Relaxed point defects in Ni4B3 (Pnma)

Each is one defect in a periodic cell, named by the atoms that it adds and removes. Nearby atoms may have rearranged, and its site needn't be the most stable one. Unless it was free, the lattice is the bulk crystal's, which may come from another functional.

One interstitial Ga atom (B48GaNi64), relaxed in r2SCAN with the lattice free:
113
Lattice="-0.0011 -5.9909 -6.5373 11.941 5.9877 0.005 -23.8743 -23.9659 -0.0019" pbc="T T T"
Ni -13.757 -23.179 -6.506
Ni -13.73 -20.18 -6.478
Ni -1.803 -11.21 -6.495
Ni -1.784 -8.215 -6.481
B -17.396 -24.697 -6.383
B -5.452 -15.716 -6.393
B -5.435 -12.693 -6.404
B 6.484 -3.709 -6.378
B -0.389 -6.684 -6.155
B -12.291 -21.677 -6.123
B -12.262 -18.692 -6.118
B -0.352 -9.737 -6.141
Ni -15.495 -24.693 -5.759
Ni -15.502 -21.689 -5.754
Ni -3.563 -9.702 -5.751
B 2.059 -8.157 -5.825
Ni -3.563 -12.701 -5.742
B -20.988 -26.195 -5.366
Ni -19.352 -24.706 -5.431
B -9.043 -17.241 -5.353
Ni -7.308 -15.83 -5.42
Ni -7.203 -12.691 -5.38
Ga 2.899 -5.224 -5.354
Ni 4.607 -3.602 -5.394
B -8.39 -14.226 -5.094
Ni -17.255 -23.222 -4.895
Ni -11.367 -20.192 -4.907
Ni -11.347 -17.204 -4.894
Ni -5.308 -14.228 -4.888
Ni -5.332 -11.17 -4.886
Ni 0.373 -8.213 -4.897
Ni 0.522 -5.212 -4.901
Ni 6.62 -2.202 -4.879
B -15.011 -23.19 -4.464
B -14.997 -20.193 -4.467
B -3.079 -11.202 -4.459
B -3.072 -8.205 -4.471
Ni -13.421 -21.682 -4.362
Ni -13.411 -18.69 -4.36
Ni -1.509 -9.756 -4.351
Ni -1.522 -6.671 -4.355
Ni -9.539 -15.617 -4.191
Ni -9.542 -18.725 -4.062
Ni 2.367 -6.977 -4.024
Ni 2.376 -3.56 -3.929
B -18.125 -21.723 -3.658
B 5.686 -0.721 -3.659
B -6.182 -12.695 -3.629
B -6.261 -9.697 -3.639
Ni -19.654 -23.192 -3.372
B -11.463 -18.692 -3.416
B -11.513 -15.68 -3.428
B 0.42 -6.728 -3.405
B 0.458 -3.715 -3.412
Ni -7.635 -14.251 -3.275
Ni 4.228 -2.177 -3.254
Ni -16.092 -21.706 -3.213
Ni -4.154 -12.699 -3.212
Ni -7.755 -11.222 -3.247
Ni -4.193 -9.704 -3.197
Ni 7.753 -0.721 -3.193
B -12.408 -20.193 -3.126
B -12.427 -17.196 -3.132
B -0.519 -8.21 -3.094
B -0.475 -5.211 -3.114
B -17.577 -23.203 -2.837
B -17.521 -20.2 -2.843
B -5.662 -11.195 -2.829
B 6.287 -2.216 -2.828
Ni -14.32 -20.198 -2.481
Ni -14.337 -17.198 -2.483
Ni -2.415 -8.204 -2.485
Ni -2.388 -5.205 -2.479
Ni -10.47 -17.075 -2.294
Ni -10.505 -14.227 -2.158
Ni 1.503 -5.321 -2.242
Ni 1.457 -2.206 -2.16
B -8.895 -15.64 -2.143
B 3.052 -0.71 -2.106
B -8.87 -12.755 -2.048
B 3.091 -3.744 -2.015
Ni -12.551 -18.692 -1.666
Ni -18.421 -21.681 -1.614
Ni -12.587 -15.684 -1.642
Ni -6.522 -12.731 -1.603
Ni -6.585 -9.696 -1.591
Ni -0.624 -6.715 -1.627
Ni -0.588 -3.717 -1.648
Ni 5.396 -0.727 -1.594
B -14.814 -18.703 -1.203
B -2.894 -9.705 -1.204
B -2.891 -6.707 -1.201
B 9.067 2.278 -1.191
Ni -16.399 -20.194 -1.09
Ni -4.482 -11.203 -1.092
Ni -4.489 -8.212 -1.088
Ni 7.464 0.771 -1.083
Ni 3.621 0.834 -0.98
Ni -8.349 -14.232 -0.78
Ni -8.335 -11.264 -0.776
Ni 3.529 -2.191 -0.677
B -11.728 -17.153 -0.434
B -11.681 -14.186 -0.416
B 0.249 -5.247 -0.421
B 0.32 -2.226 -0.4
Ni 1.625 -0.579 -0.363
B -6.393 -11.24 -0.152
Ni 1.723 -3.881 -0.218
B -18.342 -20.189 -0.131
Ni -10.261 -15.654 -0.147
Ni -10.176 -12.72 -0.06
B -6.401 -8.221 -0.115
B 5.518 0.8 -0.133
